Relaxed structures from a DFT study of a Ge vacancy near the interface of SiO2 on Si0.75Ge0.25(001) strained to Si

They can include metastable forms and reference structures, such as a clean host or a free molecule. Learned potentials proposed many of the starting structures, and made any amorphous part.

A periodic cell (Ge39H12O138Si226, charge +1, net moment 1 μB), relaxed in HSE06:
415
Lattice="10.8886 10.8886 0 -10.8886 10.8886 0 0.5327 0.1803 30.2467" pbc="T T T"
O -8.061 8.208 0.186
O 2.827 8.205 0.18
O -2.55 2.723 0.287
O -2.557 13.611 0.278
Si 1.67 7.108 0.612
Si 3.947 9.327 0.648
Si -6.468 15.021 0.642
Si 4.421 15.024 0.644
Si 1.671 17.998 0.612
Si 1.295 1.285 0.721
Si -6.94 9.329 0.653
Si 1.29 12.17 0.723
Si -3.42 7.396 0.811
Si -1.726 9.124 0.773
Si -3.631 12.463 0.776
Si 7.261 12.462 0.778
Si -3.42 18.275 0.788
Si -1.727 20.008 0.764
Si -1.434 3.793 0.863
Si -1.44 14.679 0.856
Si 2.836 5.432 1.862
Si 2.834 16.324 1.865
Si -2.553 5.534 2.006
Si -5.296 8.231 1.981
Si 0.107 8.213 1.985
Si 5.594 8.214 1.959
Si -8.055 10.936 1.992
Si 2.829 10.93 1.988
Si -2.561 16.421 1.994
Si 0.106 19.102 1.982
Si -2.586 10.868 2.115
Si 8.307 10.861 2.11
Si -5.201 13.666 2.063
Si 5.689 13.665 2.061
Si 0.073 2.623 2.192
Si 0.059 13.508 2.189
Si 1.527 4.085 3.332
Si -6.673 6.795 3.275
Si 4.214 6.793 3.271
Si -6.669 12.314 3.339
Si 4.216 12.307 3.327
Si 1.513 14.972 3.322
Si -3.884 4.155 3.409
Si -1.171 6.823 3.4
Si -9.406 9.561 3.354
Si -4.025 9.59 3.439
Si 1.478 9.56 3.357
Si 6.866 9.563 3.414
Si -3.89 15.05 3.409
Si -1.181 17.709 3.387
Si -1.272 12.191 3.533
Si 9.629 12.185 3.525
Ge -5.346 5.46 4.749
Si -8.002 8.192 4.668
Si -2.588 8.204 4.72
Si 2.878 8.183 4.668
Si -7.995 13.669 4.738
Si 2.879 13.66 4.717
Si -2.582 19.089 4.72
Si -2.565 2.766 4.788
Ge 0.171 5.425 4.778
Ge 0.127 10.834 4.841
Ge 5.518 10.929 4.785
Ge -5.365 10.97 4.828
Si -2.576 13.668 4.798
Ge 0.151 16.316 4.766
Ge -5.345 16.357 4.754
Ge 0.139 21.725 4.843
Si -6.716 9.528 6.145
Si 4.159 9.522 6.133
Ge 1.554 17.73 6.131
Si -1.209 4.072 6.18
Ge -3.939 6.849 6.15
Ge 1.562 6.851 6.163
Si -1.282 9.5 6.188
Ge -9.359 12.297 6.159
Ge 1.516 12.297 6.15
Ge 6.941 12.303 6.178
Ge -3.958 12.38 6.245
Si -6.679 15.001 6.182
Si -1.225 14.97 6.187
Si 4.202 14.975 6.152
Ge -3.94 17.748 6.157
Si -1.263 20.378 6.189
Si -2.578 5.431 7.518
Si -5.34 8.21 7.528
Si 0.099 8.165 7.525
Si 5.54 8.221 7.527
Si -8.016 10.903 7.538
Si 2.841 10.881 7.525
Si 8.311 10.89 7.545
Si 5.552 13.649 7.544
Si -2.576 16.346 7.539
Si 2.885 16.34 7.54
Si 0.143 19.067 7.524
Si 0.138 2.74 7.564
Si 2.907 5.464 7.589
Si -2.599 10.906 7.552
Si 0.122 13.631 7.558
Si -5.322 13.773 7.655
Si 1.525 4.086 8.902
Si -1.244 6.798 8.875
Si -3.969 9.546 8.893
Si 1.445 9.538 8.862
Si 6.926 9.533 8.886
Si -6.686 12.316 8.881
Si -1.27 12.291 8.911
Si 4.188 12.268 8.855
Si 9.645 12.267 8.911
Si 1.531 14.955 8.881
Si 6.957 14.968 8.887
Si -1.217 17.702 8.864
Si 4.214 17.727 8.902
Si 1.507 20.417 8.877
Si 4.228 6.893 8.961
Si -3.933 15.166 9.06
Si -2.6 8.164 10.214
Ge 0.149 16.318 10.247
Si -2.606 19.018 10.188
Ge 0.105 5.409 10.268
Si 2.79 8.221 10.256
Ge -5.36 10.928 10.266
Ge 0.083 10.877 10.28
Ge 5.523 10.898 10.251
Si 2.892 13.621 10.258
Si 8.291 13.625 10.287
Si -7.975 13.674 10.278
Si -2.618 13.655 10.302
Ge 5.584 16.329 10.273
Si 2.862 19.094 10.27
Ge 0.123 21.75 10.271
Ge 5.659 5.792 10.601
Si -1.298 9.474 11.63
Si 4.177 9.506 11.631
Ge 1.555 12.227 11.648
Si -1.191 14.935 11.644
Si -1.298 20.329 11.602
Si -1.247 4.058 11.688
Si 4.25 4.148 11.713
Ge -3.915 6.83 11.687
Ge 1.497 6.788 11.679
Si -6.72 9.576 11.67
Ge -9.341 12.276 11.672
Ge -4.004 12.312 11.718
Ge 6.886 12.283 11.69
Si 4.235 14.947 11.667
Ge 1.54 17.676 11.674
Si 5.56 7.924 12.7
Si 8.217 10.763 12.937
Si 0.114 2.689 13.026
Si 0.027 8.105 13.004
Si -5.34 8.236 12.982
Si -2.668 10.812 12.978
Si 0.183 13.574 13.05
Si 0.062 19 12.976
Si -2.565 5.421 13.081
Si 2.854 5.388 13.088
Si -8.032 10.902 13.12
Si 2.879 10.854 13.114
Si 5.529 13.655 13.145
Si 2.938 16.302 13.054
Si -5.382 13.67 13.157
Si -2.378 16.115 13.255
Si 6.863 9.318 14.21
Si 9.584 12.128 14.215
Si -1.276 12.164 14.228
Si 4.254 6.845 14.303
Si 1.42 9.42 14.299
Si 1.426 20.32 14.301
Si 1.5 4.01 14.406
Si -4.018 9.519 14.414
Si 1.591 14.912 14.382
Si 4.271 17.767 14.357
Si -1.265 6.793 14.482
Si 4.186 12.265 14.526
Si -3.969 15.005 14.523
Si 6.966 15.008 14.477
Si -1.226 17.721 14.481
Si -6.728 12.302 14.556
Si 0.008 10.741 15.578
Si 10.887 10.738 15.566
Si 8.368 13.513 15.645
Si 2.812 8.13 15.658
Ge 5.608 10.782 15.745
Si -2.499 13.519 15.677
Si 2.814 19.045 15.683
Ge 0.171 5.394 15.797
Ge -5.121 5.731 15.831
Ge 5.741 5.76 15.838
Si -2.646 8.2 15.794
Si 8.221 8.188 15.764
Ge 0.222 16.26 15.762
Si 2.985 2.953 15.938
Ge -5.322 10.906 15.885
Si 3.035 13.816 15.944
O 1.042 0.868 16.305
O 1.048 11.774 16.301
Si -0.839 3.594 16.949
Si 3.98 9.585 17.031
Si 9.385 9.736 17.039
Si 7.279 12.009 17.05
Si -0.817 14.508 16.953
Si 4.18 4.586 17.061
Si 1.796 6.553 17.085
Si -6.931 9.605 17.091
Si -1.493 9.739 17.068
Si -3.607 12.038 17.13
Si 4.197 15.478 17.068
Si 1.809 17.464 17.084
Si 0.784 1.996 17.441
O 2.293 2.606 17.437
Si 0.798 12.895 17.443
O 2.31 13.496 17.434
Ge -3.964 7.162 17.503
Ge 6.925 7.171 17.507
O 3.003 5.588 17.624
O -2.526 10.904 17.612
O 8.355 10.895 17.594
O 3 16.474 17.604
H 3.067 10.572 17.666
H -7.872 10.533 17.773
H -1.299 3.955 18.299
O 6.721 12.886 18.308
O -5.877 14.856 18.311
H -1.27 14.912 18.293
O -0.942 19.811 18.343
O 1.083 7.222 18.382
O -0.92 8.948 18.38
O -4.086 12.91 18.416
O 4.993 14.886 18.353
O 1.071 18.091 18.384
Si -5.556 8.562 18.62
Si 5.319 8.57 18.608
O 0.283 1.235 18.772
O 0.286 12.133 18.767
O -3.353 4.439 19.11
Si -0.272 7.663 19.136
Si -4.586 14.293 19.091
Si 6.302 14.263 19.057
O -3.359 15.36 19.14
Si -0.279 18.555 19.13
O -1.305 6.401 19.163
O -1.309 17.294 19.182
Si -2.88 5.987 19.366
O 5.9 9.864 19.446
Si -2.884 16.903 19.388
O -4.963 9.858 19.451
O 4.736 7.54 19.749
O -6.142 7.542 19.765
Si 0.013 1.259 20.361
Si 0.033 12.145 20.361
O 0.145 8.145 20.618
O 5.867 13.924 20.556
O -5.075 13.998 20.581
O 0.145 19.058 20.601
O -1.55 12.099 20.744
O 9.315 12.086 20.73
O 0.654 2.622 20.903
O 0.696 10.78 20.94
O 0.695 13.501 20.895
O -3.136 6.283 20.95
Si -5.25 10.419 20.95
Si 5.622 10.407 20.954
O -10.203 10.796 20.96
O -6.249 11.681 21.006
O 4.617 11.663 21.029
O -3.136 17.204 20.971
O -7.65 13.858 21.245
O 3.279 13.887 21.213
Si -6.316 7.679 21.376
Si 4.558 7.665 21.362
Si 4.719 13.224 21.445
Si -6.191 13.235 21.457
Si 0.036 9.443 21.577
O -3.849 10.914 21.551
O 7.027 10.894 21.553
Si 0.031 20.338 21.582
O 1.582 4.972 21.655
O 3.038 7.261 21.717
O 1.601 15.863 21.652
O 3.054 18.16 21.734
Si 1.768 3.354 21.805
O -5.949 9.209 21.777
O 4.932 9.189 21.774
O -1.543 9.719 21.821
O 9.339 9.714 21.827
Si -2.295 11.15 21.839
Si 8.579 11.142 21.836
Si 1.808 14.245 21.79
O -5.337 6.697 22.189
O 5.528 6.673 22.173
Si -3.852 6.109 22.401
Si -3.87 16.999 22.41
Si 2.324 6.084 22.565
Si 2.338 16.974 22.567
O -3.909 4.556 22.865
O -3.91 15.443 22.865
O 0.77 9.167 22.976
O -5.681 13.42 22.98
O 5.218 13.424 22.97
O 0.768 20.047 22.975
O 1.51 2.82 23.302
O -2.152 11.824 23.289
O 8.728 11.824 23.281
O 1.569 13.695 23.284
O 3.467 5.266 23.362
O 3.48 16.155 23.362
O -3.136 6.956 23.58
O -3.185 17.849 23.604
O 1.337 6.719 23.663
O 1.344 17.602 23.665
Si -4.692 14.387 23.824
Si 6.201 14.387 23.822
H 1.992 14.116 24.037
H 1.948 3.232 24.051
Si 0.666 8.095 24.174
Si 0.655 18.971 24.17
O -0.861 7.785 24.512
O -0.877 18.649 24.476
Si -2.798 12.099 24.734
Si 8.091 12.099 24.731
O -3.684 13.448 24.658
O 7.207 13.449 24.659
Si 3.919 5.123 24.894
Si -2.295 7.234 24.935
O -5.562 15.235 24.892
O 5.331 15.229 24.895
Si 3.926 16.01 24.896
Si -2.307 18.121 24.938
O -3.704 10.816 25.172
O 7.187 10.816 25.172
O 1.382 8.679 25.478
O 1.345 19.552 25.489
O 2.74 4.224 25.557
O 4.066 6.573 25.571
O 2.743 15.112 25.555
O 4.073 17.46 25.572
O -1.568 12.353 25.748
O 9.325 12.352 25.742
O -2.144 5.838 25.755
O -2.149 16.726 25.758
O -2.953 8.373 25.889
O 7.951 8.381 25.899
O -5.46 8.845 25.976
O 5.439 8.838 25.972
H -8.058 10.617 26.093
H 2.844 10.635 26.127
Si -4.013 9.568 26.165
Si 6.881 9.569 26.167
O 0.76 2.706 26.408
O 0.762 13.591 26.404
Si -6.353 7.671 26.665
Si 4.54 7.669 26.663
Si -8.755 9.456 26.655
Si 2.146 9.462 26.664
Si -0.736 2.253 26.873
Si 2.035 3.585 26.861
Si -0.733 13.14 26.874
Si 2.035 14.473 26.858
O -1.532 3.629 27.22
Si -1.911 5.21 27.228
O -1.525 14.518 27.221
Si -1.91 16.097 27.23
O -7.665 8.401 27.27
O 3.236 8.405 27.278
O -7.763 13.534 27.586
O 3.125 13.537 27.588
O -3.968 10.197 27.666
O 6.918 10.2 27.666
O -5.58 15.054 27.667
O 5.307 15.061 27.669
O 1.627 4.794 27.839
O 5.392 6.846 27.779
O -5.502 6.853 27.785
O 1.079 9.961 27.778
O 1.623 15.683 27.834
O 1.085 20.863 27.776
O -0.699 6.043 27.938
O -0.7 16.934 27.939
O -5.519 12.354 28.003
O 5.372 12.361 28.005
O -3.281 5.4 28.057
O -0.545 12.084 28.096
O 10.34 12.088 28.097
O -3.279 16.279 28.061
Si -6.314 13.733 28.265
Si 4.574 13.738 28.267
Si -4.859 16.353 28.339
Si 6.028 16.36 28.341
Si -4.729 11.139 28.739
Si 6.16 11.144 28.739
Si 0.583 5.551 28.804
Si 0.136 10.784 28.8
Si 11.025 10.789 28.799
Si 0.583 16.44 28.803
O -0.961 9.77 29.443
O 9.931 9.768 29.435
O 1.392 6.746 29.531
O 1.395 17.633 29.53
H -3.179 7.332 29.628
O -5.771 10.216 29.568
O 5.116 10.222 29.567
H -3.165 18.21 29.602
O -3.661 11.844 29.718
O 7.231 11.846 29.718
O -6.474 14.045 29.848
O 4.411 14.05 29.849
O 0.025 4.492 29.877
O 0.024 15.38 29.876
O -5.106 16.27 29.946
O 5.785 16.273 29.948
H 2.386 2.414 30.005
H 2.382 13.306 30.015
O -9.919 11.267 30.096
O 0.974 11.262 30.091

A periodic cell (Ge39H12O138Si226), relaxed in HSE06:
415
Lattice="10.8886 10.8886 0 -10.8886 10.8886 0 0.5327 0.1803 30.2467" pbc="T T T"
O -8.07 8.197 0.191
O 2.827 8.191 0.186
O -2.552 2.707 0.296
O -2.562 13.6 0.286
Si 1.672 7.095 0.627
Si 1.663 17.986 0.624
Si -6.949 9.317 0.664
Si 3.947 9.313 0.659
Si -9.597 12.161 0.741
Si 1.291 12.158 0.737
Si -6.465 15.011 0.653
Si 4.423 15.013 0.656
Si -3.419 7.374 0.834
Si -1.727 9.115 0.791
Si 7.257 12.449 0.792
Si -3.635 12.452 0.79
Si -3.424 18.266 0.798
Si -1.731 20 0.774
Si -1.435 3.773 0.876
Si -1.445 14.668 0.864
Si 2.838 5.419 1.877
Si 2.827 16.311 1.874
Si -2.542 5.514 2.03
Si -5.311 8.207 1.988
Si 0.111 8.2 2
Si 5.592 8.2 1.974
Si -8.067 10.915 2.013
Si 2.828 10.912 2.003
Si -2.565 16.41 2.005
Si 0.096 19.088 1.996
Si 8.3 10.847 2.126
Si -2.591 10.859 2.131
Si -5.206 13.654 2.078
Si 5.686 13.651 2.076
Si 0.064 2.602 2.212
Si 0.055 13.497 2.197
Si 1.528 4.065 3.341
Si -6.71 6.791 3.302
Si 4.215 6.78 3.291
Si -6.673 12.294 3.35
Si 4.215 12.289 3.345
Si 1.507 14.963 3.334
Si -3.891 4.144 3.426
Si -1.151 6.801 3.42
Si -9.428 9.547 3.378
Si 1.484 9.542 3.378
Si 6.861 9.549 3.433
Si -4.026 9.555 3.436
Si -3.893 15.039 3.424
Si -1.192 17.698 3.405
Si -1.276 12.187 3.548
Si 9.614 12.168 3.548
Si -2.578 8.179 4.725
Si 2.89 8.169 4.698
Si -8 13.649 4.749
Si 2.877 13.651 4.724
Si -2.596 19.074 4.746
Si 2.82 19.054 4.721
Si -2.574 2.756 4.81
Ge 0.202 5.413 4.809
Ge 0.128 10.826 4.847
Ge -5.38 10.914 4.813
Ge 5.517 10.91 4.812
Si -2.584 13.659 4.819
Ge -5.346 16.343 4.776
Ge 0.136 16.299 4.783
Ge 5.531 16.35 4.752
Ge 0.116 21.704 4.874
Si -1.206 4.067 6.187
Ge -3.943 6.841 6.155
Ge 1.622 6.813 6.213
Si -6.743 9.498 6.152
Si -1.253 9.46 6.19
Si 4.172 9.499 6.175
Ge -9.371 12.282 6.17
Ge -3.952 12.294 6.209
Ge 1.517 12.287 6.158
Ge 6.918 12.309 6.205
Si -6.672 14.967 6.193
Si -1.235 14.971 6.216
Si 4.172 15 6.153
Ge -3.946 17.733 6.191
Ge 1.442 17.738 6.22
Si -1.304 20.375 6.23
Si -2.568 5.436 7.522
Si 0.149 8.148 7.541
Si -5.356 8.19 7.533
Si -8.066 10.847 7.543
Si -2.584 10.848 7.54
Si 2.854 10.886 7.537
Si 5.535 13.695 7.54
Si 0.147 2.748 7.572
Si 5.562 8.207 7.592
Si 8.291 10.908 7.582
Si -5.344 13.635 7.591
Si 0.116 13.612 7.564
Si -2.604 16.324 7.587
Si 2.837 16.345 7.556
Si 3.002 5.449 7.667
Si -0.038 19.035 7.669
Si 4.138 12.358 8.842
Si 1.554 4.073 8.913
Si -1.217 6.793 8.875
Si -3.969 9.513 8.891
Si 1.535 9.483 8.886
Si 6.878 9.604 8.945
Si -6.713 12.237 8.869
Si -1.22 12.195 8.891
Si 9.637 12.299 8.92
Si -3.906 14.926 8.948
Si 1.455 14.996 8.898
Si 6.952 14.995 8.892
Si 4.179 17.728 8.909
Si 1.435 20.391 8.899
Si 4.415 6.802 9.104
Si -1.496 17.739 9.104
Si -2.585 8.147 10.211
Ge 5.483 11.034 10.236
Ge 0.151 5.426 10.27
Si 2.927 8.198 10.293
Ge 0.146 10.82 10.278
Ge -5.37 10.881 10.264
Ge 10.961 10.868 10.284
Si -2.562 13.534 10.264
Si -7.982 13.607 10.267
Si 2.835 13.677 10.266
Si 8.3 13.672 10.295
Ge 0.025 16.315 10.279
Ge 5.565 16.345 10.275
Si 2.808 19.077 10.279
Si 7.89 8.229 10.566
Ge -4.948 16.299 10.623
Si -1.271 9.451 11.622
Si 4.224 9.618 11.647
Si -1.218 4.098 11.689
Ge -3.918 6.833 11.684
Ge 1.565 6.799 11.673
Si 9.524 9.517 11.653
Si -6.753 9.552 11.665
Ge -9.364 12.255 11.676
Ge -4.002 12.262 11.702
Ge 1.535 12.252 11.653
Ge 6.885 12.357 11.706
Si -6.603 14.911 11.686
Si -1.277 14.895 11.667
Si 4.201 14.984 11.673
Ge 1.455 17.681 11.674
Si 5.907 8.288 12.589
Si -2.858 16.229 12.779
Si 0.186 2.771 13.024
Si 3.009 5.435 13.019
Si 0.079 8.111 12.993
Si -5.357 8.23 12.974
Si -2.658 10.777 12.966
Si 8.263 10.926 13.006
Si 0.13 13.579 13.025
Si 2.88 16.324 13.05
Si -0.04 19.001 12.974
Si -2.554 5.445 13.082
Si -8.073 10.865 13.122
Si 2.883 10.915 13.107
Si -5.395 13.581 13.178
Si 5.517 13.717 13.156
Si 4.52 6.929 14.085
Si -1.268 12.126 14.217
Si 1.474 9.432 14.286
Si 6.894 9.554 14.322
Si 9.648 12.267 14.256
Si -1.472 17.648 14.268
Si 4.235 17.78 14.342
Si 1.355 20.305 14.296
Si 1.617 4.085 14.368
Si -4.024 9.505 14.402
Si 1.519 14.934 14.366
Si -3.936 14.962 14.431
Si -1.234 6.813 14.463
Si 4.16 12.335 14.528
Si 6.965 15.056 14.492
Si -6.753 12.243 14.563
Si 2.968 8.114 15.51
Si 0.039 10.732 15.57
Si 10.88 10.778 15.573
Si -2.513 13.503 15.626
Ge 0.077 16.32 15.646
Ge 0.225 5.417 15.745
Ge 5.795 5.753 15.732
Si 8.218 8.208 15.721
Si 8.377 13.586 15.691
Si 2.777 19.056 15.662
Ge -5.144 5.772 15.829
Si -2.629 8.21 15.775
Ge 5.569 10.916 15.817
Si 3.023 2.957 15.923
Ge -5.324 10.879 15.894
Si 2.986 13.867 15.919
O -9.822 11.743 16.343
O 1.046 11.793 16.301
Si -0.79 3.647 16.948
Si -0.845 14.529 16.889
Si 4.217 4.627 16.985
Si 1.862 6.592 16.987
Si 3.981 9.577 17.003
Si 9.371 9.747 17.021
Si -1.483 9.759 17.045
Si 4.162 15.508 17.041
Si 1.729 17.464 17.007
Si -6.947 9.584 17.089
Si -3.603 12.052 17.101
Si 7.276 12.063 17.08
Si 0.809 2.02 17.438
O 2.315 2.635 17.422
Si 0.775 12.934 17.418
O 2.288 13.534 17.421
Ge -3.947 7.186 17.489
Ge 6.921 7.168 17.459
O 2.921 16.473 17.542
O 3.035 5.612 17.573
H 2.974 10.473 17.632
O -2.517 10.921 17.59
O 8.324 10.898 17.574
H -7.863 10.524 17.79
O -5.817 14.928 18.238
H -1.311 14.932 18.225
H -1.186 4.05 18.309
O 1.117 7.294 18.261
O 4.984 14.919 18.321
O 1.036 18.101 18.329
O -0.955 19.85 18.345
O -0.919 8.974 18.366
O -4.084 12.924 18.392
O 6.746 12.928 18.36
Si -5.552 8.559 18.607
Si 5.324 8.563 18.58
O 0.3 1.291 18.785
O 0.261 12.188 18.754
Si 6.296 14.323 19.048
O -3.345 4.483 19.088
O -1.265 6.428 19.136
Si -0.226 7.688 19.071
Si -4.574 14.316 19.052
Si -0.29 18.579 19.104
O -3.337 15.366 19.156
O -1.317 17.32 19.179
Si -2.845 6.023 19.347
O -4.966 9.86 19.438
O 5.907 9.862 19.42
Si -2.892 16.923 19.365
O 4.741 7.548 19.74
O -6.116 7.532 19.763
Si 0.025 12.167 20.347
Si 0.008 1.278 20.367
O -5.115 14.022 20.527
O 0.217 8.157 20.554
O 5.843 14.021 20.553
O 0.17 19.073 20.572
O -1.554 12.109 20.75
O 9.308 12.086 20.724
O 0.622 2.639 20.948
O -3.093 6.296 20.944
Si -5.249 10.422 20.934
Si 5.622 10.424 20.917
O 0.699 10.799 20.909
O 0.683 13.515 20.908
O -3.155 17.239 20.949
O -10.203 10.813 20.957
O -6.247 11.685 20.986
O 4.651 11.707 20.974
O -7.672 13.849 21.233
O 3.268 13.89 21.229
Si 4.556 7.691 21.347
Si -6.293 7.679 21.37
Si -6.202 13.243 21.421
Si 4.726 13.258 21.427
Si 0.053 9.442 21.521
O -3.847 10.912 21.543
O 7.026 10.883 21.543
Si 0.038 20.344 21.56
O 1.584 4.981 21.671
O 3.044 7.265 21.712
O 4.897 9.228 21.743
O -1.535 9.693 21.742
O 1.601 15.873 21.663
O 3.079 18.155 21.735
Si 1.762 3.361 21.821
O -5.943 9.214 21.768
O 9.343 9.707 21.806
Si -2.287 11.124 21.818
Si 8.578 11.131 21.823
Si 1.798 14.253 21.8
O -5.304 6.707 22.187
O 5.534 6.728 22.189
Si -3.817 6.119 22.39
Si -3.87 17.028 22.392
Si 2.336 6.094 22.569
Si 2.352 16.98 22.571
O -3.923 15.467 22.838
O -3.883 4.569 22.868
O 0.759 9.168 22.936
O -5.679 13.433 22.94
O 5.238 13.432 22.952
O 0.766 20.048 22.959
O 1.529 2.834 23.324
O -2.127 11.741 23.294
O 8.727 11.802 23.276
O 1.554 13.709 23.297
O 3.477 5.271 23.366
O 3.49 16.153 23.367
O -3.098 6.964 23.572
O -3.158 17.852 23.592
O 1.356 6.741 23.67
O 1.365 17.616 23.671
Si -4.686 14.39 23.786
Si 6.219 14.393 23.811
H 1.987 14.126 24.046
H 1.978 3.251 24.064
Si 0.68 8.123 24.158
Si 0.667 18.984 24.164
O -0.836 7.805 24.538
O -0.859 18.653 24.493
O -3.659 13.44 24.588
O 7.221 13.447 24.646
Si -2.791 12.083 24.716
Si 8.096 12.092 24.724
Si 3.936 5.114 24.895
Si -2.275 7.246 24.937
O -5.552 15.212 24.881
O 5.343 15.223 24.89
Si 3.936 16.001 24.899
Si -2.295 18.122 24.934
O -3.719 10.827 25.188
O 7.187 10.818 25.181
O 1.415 8.743 25.435
O 1.365 19.585 25.471
O 2.753 4.224 25.566
O 4.094 6.561 25.574
O 2.754 15.104 25.563
O 4.082 17.449 25.579
O 9.333 12.349 25.732
O -1.569 12.356 25.736
O -2.129 5.85 25.76
O -2.144 16.726 25.757
O -2.949 8.383 25.884
O 7.953 8.38 25.893
O -5.459 8.837 25.987
O 5.44 8.837 25.986
H -8.037 10.627 26.134
Si -4.016 9.569 26.173
Si 6.884 9.567 26.173
H 2.876 10.656 26.19
O 0.766 2.702 26.407
O 0.764 13.584 26.408
Si -6.352 7.661 26.674
Si 4.544 7.662 26.67
Si -8.748 9.459 26.664
Si 2.156 9.472 26.669
Si -0.731 2.248 26.867
Si 2.04 3.581 26.865
Si -0.734 13.133 26.871
Si 2.038 14.466 26.863
O -1.529 3.626 27.21
Si -1.907 5.207 27.229
O -1.525 14.512 27.217
Si -1.909 16.093 27.228
O -7.669 8.388 27.273
O 3.226 8.387 27.27
O -7.762 13.527 27.593
O 3.125 13.528 27.596
O -3.973 10.187 27.678
O 6.923 10.194 27.674
O -5.581 15.049 27.67
O 5.306 15.05 27.674
O 1.625 4.785 27.845
O -5.504 6.843 27.797
O 5.39 6.842 27.794
O 1.067 9.943 27.775
O 1.622 15.675 27.838
O 1.079 20.851 27.78
O -0.7 16.926 27.941
O -0.699 6.032 27.954
O -5.518 12.347 28.01
O 5.369 12.348 28.014
O -3.282 5.391 28.051
O -0.552 12.069 28.087
O 10.338 12.08 28.09
O -3.28 16.274 28.056
Si -6.313 13.727 28.272
Si 4.574 13.728 28.275
Si -4.858 16.346 28.347
Si 6.029 16.348 28.348
Si 6.159 11.133 28.75
Si 0.583 5.535 28.819
Si 0.133 10.774 28.802
Si 11.023 10.785 28.802
Si -4.735 11.131 28.751
Si 0.58 16.429 28.809
O 9.93 9.768 29.445
O 1.392 6.729 29.546
O -0.96 9.764 29.459
O 1.388 17.621 29.54
H -3.156 7.296 29.649
O -5.782 10.212 29.578
O 5.117 10.205 29.574
H -3.173 18.204 29.613
O -3.667 11.833 29.731
O 7.227 11.836 29.729
O 0.024 4.472 29.887
O -6.471 14.039 29.853
O 4.415 14.041 29.857
O 0.015 15.366 29.876
H 2.397 2.412 30.045
H 2.396 13.3 30.042
O -5.099 16.257 29.953
O 5.791 16.257 29.955
O -9.914 11.27 30.089
O 0.983 11.264 30.08
